Relaxed surfaces of NiMgMnO4 (Cmmm)

Miller indices refer to the conventional cell with roughly a = 6.0 Å, b = 8.2 Å, c = 5.8 Å. A slab's termination, or an adsorbate's site, needn't be the most stable one. Unless it was free, the lattice is the bulk crystal's, which may come from another functional.

A (101) slab (12 Mg, 12 Mn, 12 Ni and 48 O atoms), relaxed in r2SCAN+U:
84
Lattice="8.3012 0 0 0 8.3328 0 0 0 25.0164" pbc="T T F"
O 2.806 -0.001 7.04
O 6.995 4.162 7.117
Mg 3.133 1.983 7.325
Mg 3.136 6.352 7.329
O 1.03 1.877 7.352
Ni 7.295 2.188 7.369
O 5.2 2.303 7.357
O 5.205 6.032 7.355
Ni 7.293 6.148 7.368
O 1.026 6.457 7.363
Mn 1.06 8.332 7.448
O 3.278 4.168 7.455
Mn 5.234 4.168 7.452
O 7.422 8.331 7.482
O 5.045 4.168 9.281
O 0.899 8.326 9.279
O 7.294 1.901 9.41
Ni 1.075 2.089 9.395
Mg 5.22 2.068 9.392
O 3.145 2.268 9.395
Mn 3.116 4.165 9.368
O 3.15 6.068 9.392
Ni 1.074 6.235 9.394
Mg 5.217 6.268 9.392
O 7.295 6.438 9.407
Mn 7.272 8.331 9.381
O 5.377 0.001 9.558
O 1.224 4.159 9.551
O 7.183 0.002 11.304
O 3.034 4.163 11.291
Mn 5.278 0 11.477
O 5.281 1.899 11.469
Ni 3.206 2.087 11.467
Mg 7.354 2.085 11.471
O 1.13 2.273 11.473
Mn 1.129 4.166 11.468
O 1.128 6.063 11.475
Ni 3.207 6.244 11.467
Mg 7.358 6.254 11.475
O 5.28 6.438 11.472
O 7.521 4.168 11.634
O 3.369 8.328 11.631
O 1.025 4.168 13.382
O 5.176 8.328 13.385
Mn 3.268 0 13.54
O 3.264 1.899 13.547
Mg 1.192 2.085 13.546
Ni 5.339 2.087 13.549
O 7.415 2.273 13.544
Mn 7.416 4.166 13.548
O 7.418 6.063 13.541
Ni 5.339 6.244 13.549
Mg 1.188 6.254 13.542
O 3.266 6.438 13.544
O 1.362 0.002 13.713
O 5.511 4.163 13.725
O 3.169 0.001 15.459
O 7.321 4.159 15.466
O 1.252 1.901 15.606
Mg 3.325 2.068 15.624
Ni 7.471 2.089 15.621
O 5.4 2.268 15.622
Mn 5.429 4.165 15.649
O 5.395 6.068 15.625
Ni 7.471 6.235 15.622
Mg 3.328 6.268 15.625
O 1.25 6.438 15.61
Mn 1.273 8.331 15.636
O 3.5 4.168 15.735
O 7.646 8.326 15.737
O 1.124 8.331 17.535
Ni 1.251 2.188 17.648
Mn 3.312 4.168 17.564
O 5.267 4.168 17.561
Ni 1.253 6.148 17.648
Mn 7.485 8.332 17.568
O 7.516 1.877 17.665
Mg 5.412 1.983 17.691
O 3.346 2.303 17.66
O 3.341 6.032 17.661
Mg 5.409 6.352 17.687
O 7.52 6.457 17.653
O 1.55 4.162 17.9
O 5.739 -0.001 17.977

A (010) slab (8 Mg, 8 Mn, 8 Ni and 32 O atoms), relaxed in r2SCAN+U with the first 28 atoms held:
56
Lattice="5.7829 0 0 0 5.9556 0 0 0 29.0882" pbc="T T F"
O 1.449 2.978 11.326
O 4.333 2.978 11.326
Ni 0 1.488 11.51
Mg 2.891 1.491 11.513
Ni 0 4.467 11.51
Mg 2.891 4.464 11.513
O 1.446 0 11.699
O 4.337 0 11.699
Mn 1.444 0 13.593
Mn 4.339 0 13.593
O 0 1.258 13.589
O 2.891 1.256 13.595
O 0 4.698 13.589
O 2.891 4.699 13.595
O 1.449 0 15.493
O 4.333 0 15.493
Ni 0 1.489 15.676
Mg 2.891 1.486 15.68
Ni 0 4.466 15.676
Mg 2.891 4.469 15.68
O 1.446 2.978 15.866
O 4.337 2.978 15.866
O 0 1.72 17.756
O 2.891 1.722 17.762
Mn 1.444 2.978 17.76
Mn 4.339 2.978 17.76
O 0 4.235 17.756
O 2.891 4.234 17.762
O 1.441 0 7.146
O 4.341 0 7.146
Ni 0 1.367 7.426
Mg 2.891 1.364 7.442
Ni 0 4.589 7.426
Mg 2.891 4.592 7.442
O 1.455 2.978 7.506
O 4.328 2.978 7.506
O 0 1.723 9.429
O 2.891 1.723 9.449
Mn 1.444 2.978 9.416
Mn 4.338 2.978 9.416
O 0 4.232 9.429
O 2.891 4.232 9.449
O 1.449 2.978 19.656
O 4.334 2.978 19.656
Ni 0 1.506 19.86
Mg 2.891 1.522 19.863
Ni 0 4.45 19.86
Mg 2.891 4.433 19.863
O 1.447 0 19.999
O 4.336 0 19.999
Mn 1.446 0 21.844
Mn 4.337 0 21.844
O 0 1.213 21.893
O 2.891 1.208 21.886
O 0 4.743 21.893
O 2.891 4.748 21.886

A (010) slab (16 Mg, 16 Mn, 16 Ni and 64 O atoms), relaxed in r2SCAN+U:
112
Lattice="5.7829 0 0 0 11.9112 0 0 0 30.9916" pbc="T T F"
O 0 1.76 7.189
O 2.891 1.764 7.213
O 0 4.196 7.189
O 2.891 4.192 7.213
Mn 1.445 2.978 7.268
Mn 4.337 2.978 7.268
O 1.449 2.978 9.098
O 4.334 2.978 9.098
O 1.444 8.933 9.055
O 4.339 8.933 9.055
Ni 0 1.424 9.229
Mg 2.891 1.416 9.236
Ni 0 4.531 9.229
Mg 2.891 4.54 9.236
Ni 0 7.591 9.326
Mg 2.891 7.592 9.328
Ni 0 10.276 9.326
Mg 2.891 10.275 9.328
O 1.449 6.021 9.424
O 4.334 6.021 9.424
O 1.449 11.846 9.424
O 4.334 11.846 9.424
O 0 1.229 11.297
O 2.891 1.231 11.308
O 0 4.727 11.297
O 2.891 4.725 11.308
Mn 1.444 5.986 11.324
Mn 4.339 5.986 11.324
Mn 1.444 11.881 11.324
Mn 4.339 11.881 11.324
O 0 7.238 11.355
O 2.891 7.235 11.367
O 0 10.629 11.355
O 2.891 10.632 11.367
O 1.448 0.001 13.226
O 4.335 0.001 13.226
O 1.448 5.955 13.226
O 4.335 5.955 13.226
Ni 0 1.488 13.391
Mg 2.891 1.487 13.391
Ni 0 4.468 13.391
Mg 2.891 4.468 13.391
Ni 0 7.445 13.436
Mg 2.891 7.439 13.444
Ni 0 10.421 13.436
Mg 2.891 10.428 13.444
O 1.446 2.978 13.574
O 4.337 2.978 13.574
O 1.445 8.933 13.631
O 4.337 8.933 13.631
O 0 1.72 15.469
O 2.891 1.721 15.474
Mn 1.443 2.978 15.472
Mn 4.339 2.978 15.472
O 0 4.236 15.469
O 2.891 4.234 15.474
O 0 7.675 15.517
O 2.891 7.677 15.524
Mn 1.443 8.933 15.523
Mn 4.339 8.933 15.523
O 0 10.191 15.517
O 2.891 10.19 15.524
O 1.449 2.978 17.368
O 4.334 2.978 17.368
O 1.449 8.933 17.424
O 4.334 8.933 17.424
Ni 0 1.489 17.558
Mg 2.891 1.488 17.557
Ni 0 4.467 17.558
Mg 2.891 4.468 17.557
Ni 0 7.442 17.602
Mg 2.891 7.447 17.609
Ni 0 10.425 17.602
Mg 2.891 10.419 17.609
O 1.444 5.957 17.773
O 4.338 5.957 17.773
O 1.444 11.91 17.773
O 4.338 11.91 17.773
O 0 1.283 19.629
O 2.891 1.278 19.63
O 0 4.673 19.629
O 2.891 4.678 19.63
Mn 1.444 0.029 19.671
Mn 4.339 0.029 19.671
Mn 1.444 5.926 19.671
Mn 4.339 5.926 19.671
O 0 7.185 19.687
O 2.891 7.187 19.69
O 0 10.682 19.687
O 2.891 10.679 19.69
O 1.452 0.065 21.575
O 4.331 0.065 21.575
O 1.452 5.891 21.575
O 4.331 5.891 21.575
Ni 0 1.636 21.663
Mg 2.891 1.635 21.671
Ni 0 4.32 21.663
Mg 2.891 4.321 21.671
Ni 0 7.385 21.763
Mg 2.891 7.368 21.765
Ni 0 10.482 21.763
Mg 2.891 10.499 21.765
O 1.444 2.978 21.94
O 4.339 2.978 21.94
O 1.443 8.933 21.9
O 4.339 8.933 21.9
Mn 1.445 8.933 23.732
Mn 4.338 8.933 23.732
O 0 7.716 23.797
O 2.891 7.72 23.786
O 2.891 10.147 23.786
O 0 10.151 23.797
